Relaxed structures: Fd-3m YRh2(100) on Fm-3m MgS(100)

1 cell of YRh2(100) on 2 of MgS(100), with [01-1] along [001]; the film is strained by −2.1% and −2.1% in the plane and +2.7% along its normal. The learned potential PET-MAD placed the film on the substrate, for up to three pairs of terminations. DFT then relaxed up to 6 Å on each side of the interface, with the rest of the substrate held and the rest of the film rigid, and the same atoms of each slab alone.

The interface (14 Mg, 14 Rh, 14 S and 7 Y atoms), relaxed in r2SCAN+rVV10:
49
Lattice="3.6629 3.6629 0 -3.6629 3.6629 0 0 0 43.2" pbc="T T F"
S -1.833 5.491 6.678
S 1.83 5.491 6.678
Mg -0.003 3.662 6.861
Mg 3.66 3.662 6.861
Mg 1.831 1.831 9.289
Mg 1.831 5.494 9.289
S -0.001 3.66 9.369
S -0.001 7.323 9.369
Mg 0 0 11.933
S -1.831 1.832 11.933
S 1.831 1.831 11.933
Mg 0 3.663 11.933
S 0 0 14.523
Mg -1.831 1.831 14.523
Mg 1.831 1.831 14.523
S 0 3.663 14.523
Mg 0 0 17.113
S -1.831 1.831 17.113
S 1.831 1.831 17.113
Mg 0 3.663 17.113
S 0 0.005 19.737
Mg -1.822 1.86 19.712
S 0.015 3.677 19.678
Mg -1.827 5.494 19.716
Mg 0.036 3.666 22.152
S -1.79 1.794 22.282
Mg 3.584 3.656 22.389
S -1.848 5.476 22.438
Rh -1.791 3.305 24.161
Rh -0.107 5.279 24.409
Y 0.933 2.51 25.082
Rh 1.862 5.273 26.118
Rh 0.086 7.203 26.171
Y -0.874 4.411 27.061
Rh 0.056 1.706 28.041
Rh 1.89 3.52 28.057
Y 0.969 6.254 28.966
Rh 0.045 3.517 29.962
Rh -1.786 5.349 29.962
Y 2.792 4.433 30.922
Rh -1.794 3.508 31.896
Rh 0.048 5.354 31.896
Y 0.96 2.603 32.797
Rh 1.877 5.343 33.861
Rh 0.037 7.191 33.852
Y -0.877 4.43 34.597
Rh 0.083 1.721 35.699
Rh 1.835 3.469 35.695
Y 0.958 6.255 36.527

The strained slab of Fd-3m YRh2(100) alone (14 Rh and 7 Y atoms), relaxed in r2SCAN+rVV10:
21
Lattice="3.6629 3.6629 0 -3.6629 3.6629 0 0 0 25.6" pbc="T T F"
Rh -1.76 3.535 6.733
Rh 0.07 5.365 6.733
Y 0.985 2.617 7.301
Rh 1.913 5.354 8.545
Rh 0.059 7.207 8.545
Y -0.846 4.449 9.346
Rh 0.095 1.727 10.381
Rh 1.877 3.509 10.381
Y 0.986 6.281 11.303
Rh 0.07 3.535 12.319
Rh -1.761 5.366 12.319
Y 2.818 4.45 13.279
Rh -1.769 3.525 14.253
Rh 0.074 5.371 14.253
Y 0.986 2.62 15.154
Rh 1.902 5.36 16.218
Rh 0.062 7.208 16.209
Y -0.851 4.447 16.954
Rh 0.109 1.738 18.056
Rh 1.86 3.486 18.052
Y 0.983 6.273 18.884

The interface (14 Mg, 14 Rh, 14 S and 7 Y atoms), relaxed in r2SCAN+rVV10:
49
Lattice="3.6629 3.6629 0 -3.6629 3.6629 0 0 0 44.8" pbc="T T F"
S -1.833 5.491 7.234
S 1.83 5.491 7.234
Mg -0.003 3.662 7.418
Mg 3.66 3.662 7.418
Mg 1.831 1.831 9.845
Mg 1.831 5.494 9.845
S -0.001 3.66 9.925
S -0.001 7.323 9.925
Mg 0 0 12.489
S -1.831 1.832 12.489
S 1.831 1.831 12.489
Mg 0 3.663 12.489
S 0 0 15.079
Mg -1.831 1.831 15.079
Mg 1.831 1.831 15.079
S 0 3.663 15.079
Mg 0 0 17.669
S -1.831 1.831 17.669
S 1.831 1.831 17.669
Mg 0 3.663 17.669
S -3.648 3.664 20.228
Mg 1.829 1.853 20.259
S -0.013 3.666 20.293
Mg 1.843 5.479 20.289
Mg -3.578 3.651 22.687
Mg -0.053 3.732 22.947
S 1.792 5.465 22.863
S 1.823 1.863 22.957
Rh -0.144 1.722 24.725
Y 2.483 2.713 25.518
Rh 1.656 5.468 26.526
Rh -0.228 3.651 26.556
Y 0.709 0.875 27.474
Rh 1.57 3.698 28.416
Rh -0.274 5.537 28.399
Y -1.156 2.75 29.362
Rh 1.553 1.857 30.32
Rh 3.395 3.69 30.339
Y 0.658 4.609 31.283
Rh -0.258 1.862 32.244
Rh -2.089 3.694 32.244
Y 2.461 2.749 33.213
Rh -0.266 3.682 34.205
Rh 1.574 5.525 34.184
Y 0.598 0.887 35.079
Rh 1.562 3.655 36.044
Rh -0.297 5.502 36.048
Y -1.244 2.71 37.079
Rh 1.271 1.562 37.598

The strained slab of Fd-3m YRh2(100) alone (14 Rh and 7 Y atoms), relaxed in r2SCAN+rVV10:
21
Lattice="3.6629 3.6629 0 -3.6629 3.6629 0 0 0 25.92" pbc="T T F"
Rh 0.021 1.592 6.662
Y 2.58 2.692 7.145
Rh -0.26 3.67 8.227
Rh 1.602 5.53 8.223
Y 0.709 0.899 9.139
Rh 1.573 3.699 10.066
Rh -0.271 5.547 10.076
Y -1.159 2.772 11.024
Rh 1.558 1.874 11.999
Rh 3.396 3.71 12.01
Y 0.655 4.625 12.955
Rh -0.261 1.878 13.915
Rh -2.092 3.709 13.915
Y 2.458 2.765 14.885
Rh -0.269 3.698 15.876
Rh 1.571 5.541 15.855
Y 0.595 0.903 16.751
Rh 1.559 3.671 17.715
Rh -0.3 5.518 17.72
Y -1.247 2.725 18.751
Rh 1.268 1.578 19.27

The interface (14 Mg, 14 Rh, 14 S and 7 Y atoms), relaxed in r2SCAN+rVV10:
49
Lattice="3.6629 3.6629 0 -3.6629 3.6629 0 0 0 43.2" pbc="T T F"
S -1.833 5.491 6.609
S 1.83 5.491 6.609
Mg -0.003 3.662 6.793
Mg 3.66 3.662 6.793
Mg 1.831 1.831 9.22
Mg 1.831 5.494 9.22
S -0.001 3.66 9.3
S -0.001 7.323 9.3
Mg 0 0 11.864
S -1.831 1.832 11.864
S 1.831 1.831 11.864
Mg 0 3.663 11.864
S 0 0 14.454
Mg -1.831 1.831 14.454
Mg 1.831 1.831 14.454
S 0 3.663 14.454
Mg 0 0 17.044
S -1.831 1.831 17.044
S 1.831 1.831 17.044
Mg 0 3.663 17.044
Mg -1.832 1.833 19.558
S -0.001 3.664 19.62
S -0.001 0.001 19.661
Mg 1.831 1.832 19.679
S -1.835 1.834 22.131
Mg 0 3.663 22.146
S 1.83 1.832 22.267
Mg -0.005 0.004 22.387
Y -1.838 1.841 24.742
Rh 0.939 0.964 25.459
Rh 2.705 2.725 25.462
Y -0.01 3.676 26.614
Rh -0.912 0.916 27.37
Rh -2.767 2.773 27.368
Y 1.822 1.845 28.409
Rh -0.922 2.763 29.305
Rh 0.903 4.59 29.304
Y -0.009 0.014 30.272
Rh 0.906 2.761 31.232
Rh -0.925 4.592 31.232
Y -1.841 1.845 32.229
Rh 0.922 0.946 33.166
Rh 2.724 2.745 33.162
Y -0.009 3.676 34.162
Rh -0.908 0.91 35.04
Rh -2.77 2.774 35.037
Y 1.822 1.846 36.232
Rh -0.912 2.771 36.829
Rh 0.9 4.585 36.835

The strained slab of Fd-3m YRh2(100) alone (14 Rh and 7 Y atoms), relaxed in r2SCAN+rVV10:
21
Lattice="3.6629 3.6629 0 -3.6629 3.6629 0 0 0 25.6" pbc="T T F"
Y -1.846 1.849 6.671
Rh 0.935 0.969 7.557
Rh 2.696 2.731 7.557
Y -0.016 3.682 8.632
Rh -0.928 0.932 9.407
Rh -2.766 2.768 9.406
Y 1.816 1.851 10.437
Rh -0.93 2.768 11.358
Rh 0.899 4.598 11.358
Y -0.016 0.02 12.318
Rh 0.9 2.767 13.278
Rh -0.931 4.599 13.278
Y -1.848 1.851 14.275
Rh 0.916 0.953 15.211
Rh 2.718 2.752 15.208
Y -0.015 3.683 16.208
Rh -0.915 0.917 17.086
Rh -2.776 2.781 17.083
Y 1.815 1.853 18.278
Rh -0.919 2.777 18.875
Rh 0.893 4.591 18.881
